Relaxed crystal structures

HgS (P63mc), relaxed in r2SCAN+rVV10:
{"group": "P6_3mc", "cell": {"a": 4.17, "c": 6.806}, "sites": [["Hg", "2b", "1/3", "2/3", 0], ["S", "2b", "1/3", "2/3", 0.3762]]}

Hg6GeTe4S4 (F-43m), relaxed in r2SCAN+rVV10:
{"group": "F-43m", "cell": {"a": 12.048}, "sites": [["Ge", "4a", 0, 0, 0], ["Hg", "24g", 0.9787, 0.25, 0.25], ["S", "16e", 0.1088, 0.1088, 0.1088], ["Te", "16e", 0.6016, 0.6016, 0.6016]]}

Ag2Hg5GeS8 (I-4m2), relaxed in r2SCAN+rVV10:
{"group": "I-4m2", "cell": {"a": 8.259, "c": 11.452}, "sites": [["Ge", "2a", 0, 0, 0], ["Hg", "2b", 0, 0, 0.5], ["Ag", "4f", 0, 0.5, -0.027], ["Hg", "8h", 0.2262, 0.7262, 0.25], ["S", "8i", 0.2201, 0, 0.1193], ["S", "8i", 0.2602, 0, 0.6101]]}

Ag2Hg5GeS8 (Cm), relaxed in r2SCAN+rVV10:
{"group": "Im", "cell": {"a": 8.163, "b": 8.124, "c": 11.551, "beta": 92.05}, "sites": [["Ge", "2a", 0, 0, 0], ["Hg", "2a", 0.8746, 0, 0.493], ["Ag", "2a", 0.4429, 0, 0.4773], ["Ag", "2a", 0.5032, 0, 0.002], ["Hg", "4b", 0.2522, 0.7515, 0.2656], ["Hg", "4b", 0.8005, 0.7023, 0.2272], ["S", "2a", 0.2356, 0, 0.1152], ["S", "2a", 0.7822, 0, 0.1085], ["S", "4b", 0.0179, 0.2254, 0.8855], ["S", "2a", 0.1878, 0, 0.5951], ["S", "2a", 0.6775, 0, 0.6425], ["S", "4b", -0.008, 0.2392, 0.3837]]}

AgGeS (P-3m1), relaxed in HSEsol:
{"group": "P-3m1", "cell": {"a": 4.194, "c": 8.649}, "sites": [["Ge", "2d", "1/3", "2/3", 0.0423], ["S", "2d", "1/3", "2/3", 0.3032], ["Ag", "2d", "1/3", "2/3", 0.6391]]}

HgS (Pa-3), relaxed in HSEsol:
{"group": "Pa-3", "cell": {"a": 7.105}, "sites": [["Hg", "8c", 0.646, 0.646, 0.646], ["S", "8c", 0.1457, 0.1457, 0.1457]]}

Hg2GeTe4 (Pc), relaxed in r2SCAN+rVV10:
{"group": "Pn", "cell": {"a": 8.64, "b": 7.404, "c": 7.132, "beta": 90.95}, "sites": [["Ge", "2a", 0, 0.1645, 0], ["Hg", "2a", 0.5016, 0.1522, 0.002], ["Hg", "2a", 0.2553, 0.6775, -0.0002], ["Te", "2a", 0.0394, 0.2039, 0.3625], ["Te", "2a", 0.4688, 0.1704, 0.3971], ["Te", "2a", 0.266, 0.6358, 0.3967], ["Te", "2a", 0.7324, 0.6839, 0.3359]]}

Hg2GeTe4 (Pmn21), relaxed in r2SCAN+rVV10:
{"group": "Pmn2_1", "cell": {"a": 8.759, "b": 7.469, "c": 7.118}, "sites": [["Ge", "2a", 0, 0.1863, 0], ["Hg", "4b", 0.2445, 0.6903, -0.0016], ["Te", "2a", 0, 0.1189, 0.3587], ["Te", "2a", 0, 0.8783, 0.8272], ["Te", "4b", 0.2397, 0.6756, 0.3973]]}

Hg2GeTe4 (I-42m), relaxed in r2SCAN+rVV10:
{"group": "I-42m", "cell": {"a": 6.413, "c": 11.575}, "sites": [["Ge", "2a", 0, 0, 0], ["Hg", "4d", 0, 0.5, 0.25], ["Te", "8i", 0.2541, 0.2541, 0.1045]]}

Hg3GeTe5 (C2221), relaxed in r2SCAN+rVV10:
{"group": "C222_1", "cell": {"a": 29.56, "b": 6.451, "c": 6.443}, "sites": [["Ge", "4a", 0.8474, 0, 0], ["Hg", "4a", 0.0547, 0, 0], ["Hg", "4a", 0.4423, 0, 0], ["Hg", "4a", 0.2496, 0, 0], ["Te", "4b", 0, 0.2564, 0.25], ["Te", "8c", 0.1128, 0.2527, 0.7571], ["Te", "8c", 0.1935, 0.2536, 0.248]]}
